Relaxed structures: Fm-3m Au(100) on Pa-3 RuS2(100)

4 cells of Au(100) on 1 of RuS2(100), with [01-1] along [010]; the film is strained by −3.4% and −3.4% in the plane and +5.1% along its normal. The learned potential PET-MAD placed the film on the substrate, for up to three pairs of terminations. DFT then relaxed up to 6 Å on each side of the interface, with the rest of the substrate held and the rest of the film rigid, and the same atoms of each slab alone.

The interface (Au24Ru16S32), relaxed in r2SCAN+rVV10:
72
Lattice="5.6178 0 0 0 5.6178 0 0 0 48" pbc="T T F"
S 4.988 0.564 7.041
S 3.441 3.375 7.046
Ru 5.586 2.696 7.743
Ru 2.845 5.503 7.745
S 2.179 2.099 8.248
S 0.631 4.908 8.25
S 4.995 2.156 9.813
S 3.435 4.965 9.816
Ru 2.824 2.804 10.456
Ru 5.607 5.613 10.456
S 2.17 0.631 11.097
S 0.641 3.44 11.095
S 4.989 0.629 12.639
S 3.438 3.438 12.639
Ru 2.809 0 13.268
Ru 0 2.809 13.268
S 2.18 2.18 13.897
S 0.629 4.989 13.897
S 4.989 2.18 15.448
S 3.438 4.989 15.448
Ru 0 0 16.077
Ru 2.809 2.809 16.077
S 2.18 0.629 16.706
S 0.629 3.438 16.706
S 4.989 0.629 18.257
S 3.438 3.438 18.257
Ru 2.809 0 18.886
Ru 0 2.809 18.886
S 2.18 2.18 19.515
S 0.629 4.989 19.515
S 4.989 2.18 21.066
S 3.438 4.989 21.066
Ru 0 0 21.695
Ru 2.809 2.809 21.695
S 2.18 0.629 22.324
S 0.629 3.438 22.324
S 4.984 0.63 23.867
S 3.443 3.439 23.867
Ru 5.617 2.803 24.503
Ru 2.809 5.612 24.503
S 2.177 2.175 25.135
S 0.631 4.983 25.135
S 4.966 2.126 26.705
S 3.46 4.935 26.704
Ru 2.771 2.744 27.263
Ru 0.037 5.553 27.263
S 2.147 0.633 27.845
S 0.661 3.442 27.845
Au 2.793 0.421 30.139
Au 5.542 0.429 30.07
Au 0.015 3.231 30.14
Au 2.883 3.237 30.07
Au 1.4 1.835 32.264
Au 4.21 1.841 32.262
Au 1.407 4.644 32.264
Au 4.214 4.65 32.262
Au 2.809 0.435 34.375
Au 5.617 0.434 34.432
Au 2.806 3.243 34.432
Au 5.614 3.244 34.375
Au 1.402 1.838 36.542
Au 4.211 1.838 36.542
Au 1.402 4.647 36.542
Au 4.211 4.647 36.542
Au 2.803 0.427 38.718
Au 5.612 0.427 38.718
Au 2.803 3.236 38.718
Au 5.612 3.236 38.718
Au 1.401 1.833 40.894
Au 4.21 1.833 40.894
Au 1.401 4.642 40.894
Au 4.21 4.642 40.894

The strained slab of Fm-3m Au(100) alone (Au24), relaxed in r2SCAN+rVV10:
24
Lattice="5.6178 0 0 0 5.6178 0 0 0 24" pbc="T T F"
Au 0.003 0.425 6.667
Au 2.812 0.422 6.667
Au 0.005 3.233 6.667
Au 2.814 3.231 6.667
Au 1.405 1.828 8.792
Au 4.214 1.828 8.793
Au 1.407 4.637 8.792
Au 4.216 4.637 8.792
Au 2.807 0.424 10.936
Au 5.616 0.425 10.937
Au 2.807 3.233 10.937
Au 5.616 3.234 10.936
Au 1.4 1.829 13.076
Au 4.209 1.829 13.076
Au 1.4 4.638 13.076
Au 4.209 4.638 13.076
Au 2.801 0.418 15.252
Au 5.61 0.418 15.252
Au 2.801 3.227 15.252
Au 5.61 3.227 15.252
Au 1.399 1.824 17.427
Au 4.208 1.824 17.427
Au 1.399 4.633 17.427
Au 4.208 4.633 17.427
